Relaxed structures: CdS0.5625Te0.4375/GaSb on GaSb(110)

Each layer is strained to the substrate's lattice, and an alloy is one quasirandom cell.

A superlattice of the two layers (Cd32Ga32S18Sb32Te14), relaxed in r2SCAN:
128
Lattice="8.6394 0 0 0 12.218 0 0 0 34.789" pbc="T T T"
S 6.484 4.403 1.036
Cd 0.001 5.899 1.047
Cd 4.323 5.884 1.02
S 2.16 4.417 1.056
S 2.164 10.473 1.059
Te 6.483 10.52 1.149
Cd 0.172 12.127 1.095
Cd 4.156 12.135 1.173
Cd 6.471 2.711 2.997
Cd 2.164 8.803 3.041
S 0.06 1.454 3.142
S 4.264 1.432 3.246
Cd 2.172 2.905 3.174
S 0.063 7.314 3.207
S 4.26 7.32 3.156
Cd 6.479 8.597 3.22
Cd 0.004 0.014 5.226
S 2.193 4.304 5.327
Te 6.461 4.312 5.303
Cd 0.169 5.847 5.288
Cd 4.164 5.907 5.251
Te 2.202 10.531 5.275
Te 6.426 10.554 5.264
Cd 4.299 0.17 5.479
Cd 2.275 3.085 7.598
Te 4.267 7.34 7.647
Cd 6.495 9.005 7.556
Te 0.047 1.397 7.658
S 4.252 1.439 7.706
Cd 6.34 2.914 7.741
Te 0.064 7.326 7.658
Cd 2.157 9.178 7.72
S 2.183 4.337 9.849
Cd 4.172 12.171 9.828
S 6.457 4.334 9.852
Cd 0 5.695 9.94
S 2.205 10.526 9.858
Te 6.448 10.518 9.884
Cd 4.32 5.741 9.952
Cd 0.16 12.019 9.968
Cd 6.466 2.686 11.791
Cd 2.168 8.808 11.768
S 0.057 1.439 11.918
S 4.262 1.405 11.945
Cd 2.177 2.882 11.946
S 0.057 7.313 11.939
S 4.262 7.33 11.94
Cd 6.476 8.626 11.966
Cd 0.153 5.845 14.044
Cd 4.172 5.905 14.046
Te 2.192 10.522 14.002
Cd 8.63 12.201 14
S 2.19 4.312 14.077
Te 6.454 4.302 14.075
Te 6.433 10.518 14.06
Cd 4.311 0.118 14.183
Te 0.023 1.445 16.42
Cd 2.307 3.12 16.371
Te 0.017 7.432 16.386
Te 4.301 7.452 16.421
S 4.276 1.399 16.466
Cd 2.147 9.244 16.486
Cd 6.491 9.207 16.512
Cd 6.307 2.981 16.56
Ga 4.306 0.218 18.556
Ga 0.008 0.117 18.731
Sb 2.185 4.686 18.66
Sb 6.456 4.7 18.708
Ga 0.008 6.152 18.714
Sb 2.18 10.886 18.672
Sb 6.456 10.903 18.658
Ga 4.313 6.2 18.769
Sb 4.322 1.723 20.761
Sb 8.635 1.731 20.821
Ga 2.165 3.233 20.843
Sb 4.322 7.854 20.815
Sb 8.634 7.852 20.755
Ga 2.168 9.378 20.83
Ga 6.468 9.394 20.815
Ga 6.472 3.248 20.88
Ga 4.319 0.178 22.924
Ga 0 6.323 22.932
Ga 0.001 0.19 22.968
Sb 2.156 4.785 22.98
Sb 6.483 4.788 23.015
Ga 4.319 6.307 22.964
Sb 2.155 10.877 23.003
Sb 6.484 10.878 22.994
Sb 0.002 1.727 25.123
Sb 4.317 1.724 25.092
Ga 2.16 3.258 25.144
Sb 0.002 7.827 25.114
Sb 4.317 7.827 25.127
Ga 6.479 9.348 25.146
Ga 6.479 3.251 25.167
Ga 2.16 9.356 25.166
Ga 0.001 0.197 27.276
Ga 4.32 0.201 27.263
Sb 2.162 4.769 27.318
Sb 6.478 4.772 27.332
Ga 0.002 6.298 27.273
Ga 4.319 6.301 27.282
Sb 2.161 10.889 27.323
Sb 6.479 10.891 27.288
Sb 4.325 1.712 29.44
Sb 8.637 1.716 29.436
Sb 4.323 7.839 29.427
Sb 8.638 7.837 29.425
Ga 6.48 9.371 29.45
Ga 2.162 3.231 29.481
Ga 6.479 3.246 29.501
Ga 2.162 9.362 29.494
Ga 0.006 0.216 31.605
Ga 4.317 0.215 31.622
Sb 2.163 4.776 31.634
Ga 0.011 6.305 31.571
Ga 4.312 6.306 31.567
Sb 6.482 10.899 31.612
Sb 6.479 4.781 31.664
Sb 2.161 10.894 31.667
Ga 6.483 9.216 33.642
Sb 0.02 1.699 33.777
Sb 4.302 1.686 33.813
Ga 2.165 3.223 33.791
Ga 6.478 3.189 33.802
Sb 0.019 7.749 33.76
Sb 4.307 7.749 33.752
Ga 2.164 9.297 33.79
